Relaxed structures from a DFT study of Sb on Si's site at the coherent twin boundary on (111) in SiC (F-43m)

They can include metastable forms and reference structures, such as a clean host or a free molecule. Learned potentials proposed many of the starting structures, and made any amorphous part.

A guest at one site (C168SbSi167, charge +1), relaxed in r2SCAN:
336
Lattice="9.2414 -5.3355 0 0 10.671 0 0 0 35.2273" pbc="T T T"
C 4.621 -2.668 1.873
C 7.702 -2.668 1.873
C 0 0 1.874
C 3.081 0 1.874
C 6.161 0 1.874
C 1.541 2.667 1.874
C 4.621 2.667 1.874
C 7.701 2.667 1.873
C 0.001 5.335 1.873
C 3.081 5.335 1.874
C 6.161 5.335 1.873
C 1.541 8.003 1.873
Si 6.161 -3.557 2.492
Si 1.541 -0.889 2.495
Si 4.621 -0.889 2.495
Si 7.702 -0.89 2.494
Si 0 1.778 2.495
Si 3.081 1.778 2.495
Si 6.161 1.778 2.495
Si 1.541 4.446 2.495
Si 4.621 4.446 2.495
Si 7.701 4.446 2.494
Si 0 7.114 2.492
Si 3.081 7.114 2.494
C 6.161 -3.557 4.383
C 1.541 -0.89 4.387
C 4.621 -0.89 4.387
C 7.702 -0.89 4.386
C 0 1.778 4.387
C 3.081 1.778 4.389
C 6.162 1.778 4.388
C 1.541 4.446 4.387
C 4.621 4.446 4.387
C 7.701 4.446 4.386
C 0.001 7.114 4.383
C 3.081 7.114 4.386
Si 7.7 -4.446 5.004
Si 3.081 -1.779 5.006
Si 6.162 -1.78 5.004
Si 1.54 0.889 5.006
Si 4.622 0.889 5.006
Si 7.703 0.889 5.004
Si 0.001 3.557 5.006
Si 3.081 3.557 5.006
Si 6.161 3.557 5.006
Si 1.54 6.226 5.004
Si 4.622 6.226 5.004
Si 0 8.891 5.004
C 3.081 -1.779 6.901
C 6.163 -1.782 6.896
C 1.539 0.888 6.902
C 4.624 0.888 6.902
C 7.705 0.889 6.896
C 0.001 3.557 6.901
C 3.081 3.559 6.902
C 6.161 3.557 6.901
C 9.24 3.554 6.896
C 1.539 6.228 6.896
C 4.623 6.228 6.896
C 7.698 6.224 6.896
Si 4.623 -2.666 7.524
Si 7.703 -2.67 7.524
Si 3.081 -0.002 7.521
Si 6.171 -0.006 7.514
Si 1.539 2.668 7.521
Si 4.623 2.668 7.521
Si 7.701 2.665 7.524
Si 0.003 5.336 7.524
Si 3.081 5.346 7.514
Si 6.159 5.336 7.524
Si 9.233 5.33 7.514
Si 1.539 8.005 7.524
C 4.623 -2.663 9.425
C 7.705 -2.672 9.425
C 3.081 0 9.428
C 6.181 -0.011 9.408
C 1.542 2.667 9.428
C 4.621 2.667 9.428
C 7.698 2.663 9.425
C 0.006 5.334 9.425
C 6.156 5.334 9.425
C 9.223 5.324 9.408
C 3.081 5.357 9.408
C 1.539 8.008 9.425
Si 6.168 -1.785 10.045
Si 1.513 0.873 9.998
Si 4.649 0.873 9.998
Si 7.71 0.886 10.045
Si -0.001 3.557 10.047
Si 3.081 3.588 9.998
Si 6.163 3.557 10.047
Si 9.235 3.551 10.045
Si 1.539 6.233 10.045
Si 4.623 6.233 10.045
Si 7.693 6.221 10.045
Si 3.081 8.891 10.047
C 3.081 -1.773 11.943
C 6.181 -1.794 11.94
C 1.401 0.808 11.885
C 4.761 0.808 11.885
C 7.725 0.88 11.94
C 9.223 3.541 11.94
C 0.005 3.554 11.943
C 6.157 3.554 11.943
C 3.081 3.718 11.885
C 1.537 6.249 11.94
C 4.625 6.249 11.94
C 7.679 6.215 11.94
Si 6.162 -3.557 12.576
Si 9.185 -3.556 12.577
Si 4.649 -0.94 12.577
Si 7.706 -0.892 12.578
Sb 3.081 1.778 12.577
Si 6.218 1.78 12.577
Si 7.698 4.443 12.578
Si 1.511 4.494 12.577
Si 4.651 4.494 12.577
Si 0.001 7.114 12.576
Si 3.081 7.119 12.578
Si 1.514 9.732 12.577
C 6.162 -3.557 14.464
C 1.541 -0.889 14.464
C 4.621 -0.889 14.464
C 7.702 -0.889 14.464
C 0.001 1.778 14.464
C 6.161 1.778 14.464
C 1.541 4.446 14.464
C 4.621 4.446 14.464
C 7.702 4.446 14.464
C 0.001 7.114 14.464
C 3.081 7.113 14.464
C 3.081 1.778 14.638
Si 7.697 -2.666 15.104
Si 3.081 -0.038 15.147
Si 6.164 -0.002 15.103
Si 9.238 0.003 15.104
Si 1.508 2.686 15.147
Si 4.654 2.686 15.147
Si 7.707 2.67 15.104
Si 3.081 5.338 15.103
Si 6.166 5.338 15.104
Si 9.24 5.334 15.103
Si 1.541 7.998 15.104
Si 4.622 7.998 15.104
C 7.701 -2.667 16.985
C 0.001 0 16.984
C 3.081 -0.012 17.01
C 6.161 0 16.984
C 1.531 2.673 17.01
C 4.631 2.673 17.01
C 7.703 2.669 16.985
C -0.001 5.335 16.985
C 3.081 5.334 16.984
C 6.163 5.335 16.985
C 1.542 8.002 16.985
C 4.621 8.002 16.985
Si 7.702 -4.445 17.62
Si 6.16 -1.779 17.62
Si 9.233 -1.774 17.633
Si 1.537 0.887 17.63
Si 4.625 0.887 17.63
Si 7.701 0.89 17.62
Si 3.081 3.561 17.63
Si 6.171 3.562 17.633
Si 1.54 6.223 17.62
Si 4.622 6.223 17.62
Si 0.002 8.892 17.62
Si 3.081 8.882 17.633
C 7.703 -4.446 19.5
C 6.161 -1.778 19.5
C 9.238 -1.776 19.508
C 1.54 0.888 19.506
C 4.622 0.888 19.506
C 7.701 0.89 19.5
C 3.081 3.558 19.506
C 6.166 3.559 19.508
C 1.541 6.224 19.5
C 4.622 6.224 19.5
C 0.002 8.893 19.5
C 3.081 8.888 19.508
Si 6.162 -3.557 20.134
Si 4.621 -0.891 20.137
Si 7.699 -0.888 20.137
Si -0.001 1.779 20.137
Si 3.081 1.778 20.138
Si 6.163 1.779 20.137
Si 1.54 4.447 20.137
Si 4.623 4.447 20.137
Si 7.705 4.448 20.137
Si 0.001 7.114 20.134
Si 3.081 7.111 20.137
Si 1.541 9.78 20.137
C 6.162 -3.557 22.014
C 1.541 -0.89 22.017
C 4.621 -0.89 22.017
C 7.7 -0.889 22.017
C 0 1.778 22.017
C 3.081 1.778 22.017
C 6.162 1.778 22.017
C 1.54 4.446 22.017
C 4.622 4.446 22.017
C 7.703 4.447 22.017
C 0.001 7.114 22.014
C 3.081 7.112 22.017
Si 4.621 -2.669 22.647
Si 7.701 -2.668 22.647
Si 0.001 0 22.648
Si 3.081 -0.001 22.648
Si 6.161 0 22.648
Si 1.541 2.668 22.648
Si 4.622 2.668 22.648
Si 7.702 2.668 22.647
Si 0 5.336 22.647
Si 3.081 5.335 22.648
Si 6.162 5.336 22.647
Si 1.541 8.002 22.647
C 4.621 -2.668 24.528
C 7.701 -2.668 24.528
C 0.001 0 24.529
C 3.081 0 24.528
C 6.161 0 24.529
C 1.541 2.668 24.528
C 4.621 2.668 24.528
C 7.702 2.668 24.528
C 0 5.335 24.528
C 3.081 5.335 24.529
C 6.162 5.335 24.528
C 1.541 8.003 24.528
Si 7.702 -4.446 25.163
Si 3.081 -1.779 25.162
Si 6.161 -1.779 25.163
Si 1.541 0.889 25.163
Si 4.621 0.889 25.163
Si 7.702 0.889 25.163
Si 0 3.557 25.162
Si 3.081 3.557 25.163
Si 6.162 3.557 25.162
Si 1.541 6.224 25.163
Si 4.621 6.224 25.163
Si 0.001 8.892 25.163
C 7.702 -4.446 27.051
C 3.081 -1.779 27.051
C 6.161 -1.779 27.051
C 1.541 0.889 27.051
C 4.621 0.889 27.051
C 7.702 0.889 27.051
C 0 3.557 27.051
C 3.081 3.557 27.051
C 6.161 3.557 27.051
C 1.541 6.225 27.051
C 4.621 6.225 27.051
C 0.001 8.892 27.051
Si 4.621 -2.668 27.677
Si 7.702 -2.668 27.677
Si 0.001 0 27.677
Si 3.081 0 27.677
Si 6.161 0 27.677
Si 1.541 2.668 27.677
Si 4.621 2.668 27.677
Si 7.702 2.668 27.677
Si 0 5.335 27.677
Si 3.081 5.335 27.677
Si 6.161 5.335 27.677
Si 1.541 8.003 27.677
C 4.621 -2.668 29.561
C 7.702 -2.668 29.561
C 0 0 29.561
C 3.081 0 29.562
C 6.161 0 29.561
C 1.541 2.668 29.562
C 4.621 2.668 29.562
C 7.702 2.668 29.561
C 0 5.335 29.561
C 3.081 5.335 29.561
C 6.161 5.335 29.561
C 1.541 8.003 29.561
Si 6.161 -3.557 30.188
Si 1.541 -0.889 30.188
Si 4.621 -0.889 30.188
Si 7.702 -0.889 30.188
Si 0 1.778 30.188
Si 3.081 1.778 30.188
Si 6.161 1.778 30.188
Si 1.541 4.446 30.188
Si 4.621 4.446 30.188
Si 7.702 4.446 30.188
Si 0 7.114 30.188
Si 3.081 7.114 30.188
C 6.161 -3.557 32.075
C 1.541 -0.889 32.075
C 4.621 -0.889 32.075
C 7.702 -0.889 32.075
C 0 1.778 32.075
C 3.081 1.778 32.075
C 6.161 1.778 32.075
C 1.541 4.446 32.075
C 4.621 4.446 32.075
C 7.702 4.446 32.075
C 0 7.114 32.075
C 3.081 7.114 32.075
Si 7.702 -4.447 32.699
Si 3.081 -1.779 32.699
Si 6.161 -1.779 32.699
Si 1.541 0.889 32.699
Si 4.621 0.889 32.699
Si 7.702 0.889 32.699
Si 0.001 3.557 32.699
Si 3.081 3.557 32.699
Si 6.161 3.557 32.699
Si 1.541 6.225 32.699
Si 4.621 6.225 32.699
Si 0 8.892 32.699
C 7.702 -4.447 34.588
C 3.081 -1.778 34.587
C 6.161 -1.779 34.588
C 1.541 0.889 34.588
C 4.621 0.889 34.588
C 7.702 0.889 34.588
C 0.001 3.557 34.587
C 3.081 3.557 34.588
C 6.161 3.557 34.587
C 1.541 6.225 34.588
C 4.621 6.225 34.588
C 0 8.892 34.588
Si 4.621 -2.668 35.21
Si 7.702 -2.668 35.21
Si 0 0 35.21
Si 3.081 0 35.211
Si 6.161 0 35.21
Si 1.541 2.668 35.211
Si 4.621 2.668 35.211
Si 7.701 2.668 35.21
Si 0.001 5.335 35.21
Si 3.081 5.335 35.21
Si 6.161 5.335 35.21
Si 1.541 8.003 35.21

A guest at one site (C168SbSi167, charge +1), relaxed in r2SCAN:
336
Lattice="9.2414 -5.3355 0 0 10.671 0 0 0 35.2273" pbc="T T T"
C 4.621 -2.668 1.875
C 7.702 -2.668 1.876
C 0.001 0 1.876
C 3.081 0 1.876
C 6.162 0 1.876
C 1.541 2.668 1.876
C 4.621 2.667 1.875
C 7.702 2.668 1.876
C 0.001 5.335 1.875
C 3.081 5.335 1.876
C 6.162 5.335 1.876
C 1.541 8.003 1.876
Si 6.162 -3.557 2.498
Si 1.541 -0.889 2.498
Si 4.621 -0.89 2.498
Si 7.702 -0.889 2.498
Si 0.001 1.778 2.498
Si 3.081 1.778 2.498
Si 6.162 1.778 2.498
Si 1.541 4.446 2.498
Si 4.621 4.446 2.498
Si 7.702 4.446 2.498
Si 0.001 7.114 2.498
Si 3.081 7.114 2.498
C 6.162 -3.557 4.389
C 1.541 -0.89 4.389
C 4.621 -0.89 4.388
C 7.702 -0.889 4.388
C 0.001 1.778 4.389
C 3.081 1.778 4.389
C 6.161 1.778 4.388
C 1.541 4.446 4.388
C 4.621 4.446 4.388
C 7.702 4.446 4.389
C 0.001 7.114 4.389
C 3.081 7.114 4.388
Si 7.702 -4.446 5.009
Si 3.081 -1.779 5.009
Si 6.162 -1.778 5.009
Si 1.541 0.889 5.009
Si 4.621 0.889 5.009
Si 7.701 0.889 5.009
Si 0.001 3.557 5.009
Si 3.081 3.557 5.009
Si 6.161 3.557 5.009
Si 1.541 6.225 5.009
Si 4.621 6.224 5.009
Si 0.001 8.892 5.009
C 7.702 -4.446 6.901
C 3.082 -1.779 6.901
C 6.162 -1.778 6.9
C 1.541 0.889 6.901
C 4.621 0.888 6.9
C 7.701 0.89 6.9
C 0.001 3.558 6.901
C 3.08 3.557 6.9
C 6.161 3.556 6.901
C 1.542 6.225 6.9
C 4.621 6.224 6.9
C 0.001 8.892 6.901
Si 4.624 -2.669 7.523
Si 7.702 -2.668 7.524
Si 0.001 0 7.525
Si 3.081 0 7.524
Si 6.162 0 7.526
Si 1.541 2.668 7.524
Si 4.619 2.666 7.523
Si 7.701 2.667 7.524
Si 0.001 5.338 7.523
Si 3.081 5.335 7.526
Si 6.161 5.335 7.524
Si 1.541 8.003 7.524
C 4.627 -2.671 9.42
C 7.703 -2.667 9.424
C 0.001 0 9.424
C 3.081 -0.002 9.424
C 6.161 0 9.426
C 1.539 2.668 9.424
C 4.615 2.664 9.42
C 7.7 2.668 9.424
C 0.001 5.342 9.42
C 3.081 5.335 9.426
C 6.161 5.334 9.424
C 1.542 8.004 9.424
Si 7.701 -4.446 10.037
Si 3.09 -1.784 10.031
Si 6.163 -1.779 10.042
Si 1.542 0.89 10.037
Si 4.62 0.888 10.042
Si 7.701 0.891 10.042
Si 0.001 3.567 10.031
Si 3.079 3.556 10.042
Si 6.153 3.552 10.031
Si 1.541 6.227 10.042
Si 4.623 6.223 10.042
Si 0.001 8.891 10.037
C 7.702 -4.447 11.939
C 3.099 -1.789 11.92
C 6.166 -1.78 11.938
C 1.54 0.889 11.939
C 4.618 0.885 11.938
C 7.7 0.894 11.938
C 6.143 3.546 11.92
C 0.001 3.578 11.92
C 3.076 3.556 11.938
C 1.542 6.23 11.938
C 4.625 6.221 11.938
C 0 8.893 11.939
Si 1.568 -0.905 12.514
Si 0 1.81 12.514
Si 7.674 4.43 12.514
Si 6.16 -3.556 12.562
Si 4.629 -0.892 12.56
Si 7.7 -0.881 12.56
Si 3.082 1.779 12.562
Si 6.155 1.773 12.56
Si 4.613 4.443 12.56
Si 1.542 4.454 12.56
Si 0 7.112 12.562
Si 3.087 7.108 12.56
C 1.681 -0.97 14.401
C 0 1.94 14.401
C 7.562 4.365 14.401
C 6.166 -3.56 14.459
C 4.644 -0.898 14.456
C 7.698 -0.865 14.456
C 3.076 1.775 14.459
C 6.142 1.763 14.456
C 4.598 4.437 14.456
C 1.544 4.47 14.456
C 0 7.119 14.459
C 3.1 7.099 14.456
Si 4.625 -2.67 15.093
Si 7.672 -2.619 15.093
Sb 0 0 15.092
Si 3.138 0.001 15.093
Si 6.161 0 15.092
Si 7.674 2.617 15.093
Si 1.57 2.716 15.093
Si 4.617 2.665 15.093
Si 0 5.34 15.093
Si 3.081 5.335 15.092
Si 6.104 5.337 15.093
Si 1.568 7.953 15.093
C 4.621 -2.668 16.979
C 7.702 -2.668 16.979
C 3.081 0 16.979
C 6.161 0 16.98
C 1.541 2.667 16.979
C 4.622 2.668 16.979
C 7.702 2.668 16.979
C 0 5.335 16.979
C 3.081 5.335 16.98
C 6.162 5.335 16.979
C 1.54 8.003 16.979
C 0 0 17.154
Si 3.083 -1.78 17.618
Si 6.157 -1.776 17.619
Si 4.626 0.892 17.619
Si 7.701 0.884 17.619
Si 0 3.56 17.618
Si 3.086 3.56 17.619
Si 6.159 3.555 17.618
Si 1.541 6.219 17.619
Si 4.616 6.227 17.619
Si 7.669 -4.428 17.662
Si 1.573 0.908 17.662
Si 0 8.854 17.662
C 7.692 -4.441 19.525
C 3.08 -1.778 19.499
C 6.16 -1.779 19.5
C 1.551 0.895 19.525
C 4.622 0.89 19.5
C 7.702 0.888 19.5
C 0 3.556 19.499
C 3.082 3.557 19.5
C 6.162 3.557 19.499
C 1.54 6.223 19.5
C 4.62 6.226 19.5
C 0 8.881 19.525
Si 6.152 -3.552 20.148
Si 1.545 -0.892 20.146
Si 4.621 -0.888 20.135
Si 7.701 -0.891 20.135
Si 0 1.783 20.146
Si 3.09 1.783 20.148
Si 6.163 1.778 20.135
Si 1.542 4.445 20.135
Si 4.622 4.447 20.135
Si 7.698 4.444 20.146
Si 0 7.103 20.148
Si 3.08 7.113 20.135
C 6.157 -3.555 22.023
C 1.542 -0.89 22.021
C 4.621 -0.889 22.015
C 7.702 -0.89 22.015
C 0.001 1.779 22.021
C 3.085 1.781 22.023
C 6.162 1.779 22.015
C 1.541 4.445 22.015
C 4.622 4.447 22.015
C 7.701 4.445 22.021
C 0.001 7.109 22.023
C 3.08 7.114 22.015
Si 6.161 0 22.649
Si 3.081 5.335 22.649
Si 4.618 -2.666 22.652
Si 7.7 -2.667 22.652
Si 0.001 0 22.652
Si 3.082 0.001 22.652
Si 1.542 2.668 22.652
Si 4.624 2.669 22.652
Si 7.702 2.666 22.652
Si 0.001 5.332 22.652
Si 6.16 5.336 22.652
Si 1.541 8.001 22.652
C 4.62 -2.667 24.531
C 7.701 -2.668 24.531
C 0.001 0 24.531
C 3.082 0 24.531
C 6.162 0 24.529
C 1.541 2.668 24.531
C 4.623 2.668 24.531
C 7.702 2.667 24.531
C 0.001 5.334 24.531
C 3.081 5.335 24.529
C 6.161 5.335 24.531
C 1.541 8.003 24.531
Si 7.701 -4.446 25.167
Si 3.081 -1.778 25.168
Si 6.161 -1.778 25.166
Si 1.541 0.889 25.167
Si 4.622 0.889 25.166
Si 7.702 0.888 25.166
Si 0.001 3.556 25.168
Si 3.082 3.557 25.166
Si 6.162 3.557 25.168
Si 1.541 6.224 25.166
Si 4.621 6.225 25.166
Si 0.001 8.892 25.167
C 7.702 -4.446 27.053
C 3.081 -1.779 27.054
C 6.161 -1.779 27.053
C 1.541 0.889 27.053
C 4.622 0.889 27.053
C 7.702 0.889 27.053
C 0.001 3.556 27.054
C 3.081 3.557 27.053
C 6.162 3.557 27.054
C 1.541 6.224 27.053
C 4.621 6.225 27.053
C 0.001 8.892 27.053
Si 4.621 -2.668 27.681
Si 7.702 -2.668 27.682
Si 0.001 0 27.681
Si 3.081 0 27.682
Si 6.162 0 27.681
Si 1.541 2.667 27.682
Si 4.622 2.668 27.681
Si 7.702 2.667 27.682
Si 0.001 5.335 27.681
Si 3.081 5.335 27.681
Si 6.162 5.335 27.682
Si 1.541 8.003 27.682
C 4.621 -2.668 29.564
C 7.702 -2.668 29.564
C 0.001 0 29.564
C 3.081 0 29.564
C 6.162 0 29.564
C 1.541 2.667 29.564
C 4.621 2.667 29.564
C 7.702 2.667 29.564
C 0.001 5.335 29.564
C 3.081 5.335 29.564
C 6.162 5.335 29.564
C 1.541 8.003 29.564
Si 6.162 -3.557 30.192
Si 1.541 -0.89 30.192
Si 4.621 -0.89 30.192
Si 7.702 -0.89 30.192
Si 0.001 1.778 30.192
Si 3.081 1.778 30.192
Si 6.162 1.778 30.192
Si 1.541 4.446 30.192
Si 4.621 4.446 30.192
Si 7.702 4.446 30.192
Si 0.001 7.114 30.192
Si 3.081 7.114 30.192
C 6.162 -3.557 32.077
C 1.541 -0.889 32.077
C 4.621 -0.889 32.077
C 7.702 -0.889 32.077
C 0.001 1.778 32.077
C 3.081 1.778 32.077
C 6.162 1.778 32.077
C 1.541 4.446 32.077
C 4.621 4.446 32.077
C 7.702 4.446 32.077
C 0.001 7.114 32.077
C 3.081 7.114 32.077
Si 7.702 -4.446 32.703
Si 3.081 -1.779 32.703
Si 6.162 -1.779 32.703
Si 1.541 0.889 32.703
Si 4.621 0.889 32.703
Si 7.702 0.889 32.703
Si 0.001 3.557 32.703
Si 3.081 3.557 32.703
Si 6.162 3.557 32.703
Si 1.541 6.225 32.703
Si 4.621 6.225 32.703
Si 0.001 8.892 32.703
C 7.702 -4.446 34.59
C 3.081 -1.779 34.59
C 6.162 -1.779 34.59
C 1.541 0.889 34.59
C 4.621 0.889 34.59
C 7.702 0.889 34.59
C 0.001 3.557 34.59
C 3.081 3.557 34.59
C 6.162 3.557 34.59
C 1.541 6.225 34.59
C 4.621 6.225 34.59
C 0.001 8.892 34.59
Si 4.621 -2.668 35.214
Si 7.702 -2.668 35.214
Si 0.001 0 35.214
Si 3.081 0 35.214
Si 6.162 0 35.214
Si 1.541 2.668 35.214
Si 4.621 2.668 35.214
Si 7.702 2.668 35.214
Si 0.001 5.335 35.214
Si 3.081 5.335 35.214
Si 6.162 5.335 35.214
Si 1.541 8.003 35.214
